Relaxed structures from a DFT study of the etch step (*O)3Si(OCH3) + HCl(g) → (*O)2SiCl(OCH3) + *OH (HCl breaking the Si-O back bond) on α-cristobalite SiO2(101) with 4.9 single silanols per nm²

They can include metastable forms, forms that only their symmetry keeps from distorting, and reference structures, such as a clean host or a free molecule. Many lattices were held, and may come from another functional. Learned potentials proposed many of the starting structures, and made any amorphous part.

A slab (1 C, 1 Cl, 19 H, 64 O and 32 Si atoms), relaxed in r2SCAN+rVV10 with the first 40 atoms held:
117
Lattice="12.8567 0 0 -2.0524 12.6918 0 0 0 25" pbc="T T F"
H 7.08 2.814 6
H 3.353 5.987 6
H -0.375 9.16 6
H 8.755 12.333 6
H 1.73 0.184 6.474
H 10.859 3.357 6.474
H 7.132 6.53 6.474
H 3.405 9.703 6.474
O 5.86 1.102 7.332
O 2.133 4.275 7.332
O 11.262 7.448 7.332
O 7.535 10.621 7.332
Si 6.589 2.542 7.355
Si 2.862 5.715 7.355
Si -0.866 8.888 7.355
Si 8.264 12.061 7.355
Si 2.254 0.294 7.843
O 9.266 0.518 7.774
Si 11.383 3.467 7.843
O 5.539 3.691 7.774
Si 7.656 6.64 7.843
O 1.812 6.864 7.774
Si 3.929 9.813 7.843
O 10.942 10.037 7.774
O 0 2.816 7.898
O 9.129 5.989 7.898
O 5.402 9.162 7.898
O 1.675 12.335 7.898
Si 5.232 0.017 8.345
O 2.383 1.84 8.29
Si 1.505 3.19 8.345
O 11.512 5.013 8.29
Si 10.634 6.363 8.345
O 7.785 8.186 8.29
Si 6.907 9.536 8.345
O 4.058 11.358 8.29
O 7.806 2.577 8.414
O 4.078 5.75 8.414
O 0.351 8.923 8.414
O 9.48 12.096 8.414
Si 5.383 4.895 8.844
Si 9.103 1.717 8.853
O 10.407 2.668 8.868
O 6.679 5.854 8.861
Si 1.651 8.065 8.853
O 2.952 9.023 8.863
Si 10.78 11.238 8.854
O -0.773 12.194 8.864
O 5.257 0.638 9.843
O 1.517 3.836 9.825
O 10.646 7.045 9.808
O 6.968 10.159 9.822
O 5.227 4.293 10.33
O 1.464 7.477 10.345
O 8.88 1.116 10.353
O 10.582 10.675 10.353
H 5.421 12.062 10.774
Si 9.934 6.921 11.246
Si 6.209 10.059 11.246
Si 4.534 0.538 11.287
O -0.055 2.291 11.256
Si 0.804 3.664 11.258
O 9.043 5.571 11.254
O 5.197 11.319 11.35
O 5.368 8.686 11.353
O 1.69 11.829 11.374
O 3.532 1.795 11.503
O -0.168 4.925 11.541
O 8.987 8.19 11.547
Si 9.363 1.519 11.861
Si 5.665 4.621 11.854
Si 1.916 7.754 11.879
Si 11.038 10.963 11.883
O 9.554 3.115 11.98
O 5.788 6.206 12.103
O 10.784 0.845 12.198
O 7.118 3.997 12.201
O 3.372 7.132 12.175
O 2.023 9.335 12.166
O -0.362 10.342 12.16
O -1.715 12.547 12.175
Si 8.67 4.423 12.333
O 5.654 0.677 12.435
Si 12.347 1.21 12.381
O 1.931 3.646 12.423
O 11.089 6.875 12.381
Si 4.918 7.537 12.41
O 7.355 10.112 12.389
Si 1.191 10.694 12.425
Si 3.326 2.874 12.709
Si -0.433 6.019 12.708
Si 8.687 9.266 12.728
O 4.556 3.92 12.792
O 0.83 7.019 12.835
O 8.264 0.99 12.917
O 9.957 10.26 12.861
Si 6.809 0.686 13.533
O 8.992 4.934 13.843
O -0.25 1.837 13.862
O 5.134 8.031 13.934
O 1.373 11.209 13.949
O 3.131 2.149 14.149
H 9.932 4.982 14.081
O -0.808 5.263 14.107
O 8.326 8.51 14.125
H 0.636 1.712 14.227
H 6.039 8.234 14.207
H -0.33 4.454 14.324
H 2.263 11.177 14.319
H 8.861 7.756 14.394
Cl 4.82 11.588 14.527
O 6.337 1.813 14.599
H 3.947 1.884 14.593
H 8.047 2.766 15.307
C 7.148 2.271 15.684
H 7.428 1.438 16.338
H 6.561 2.993 16.251
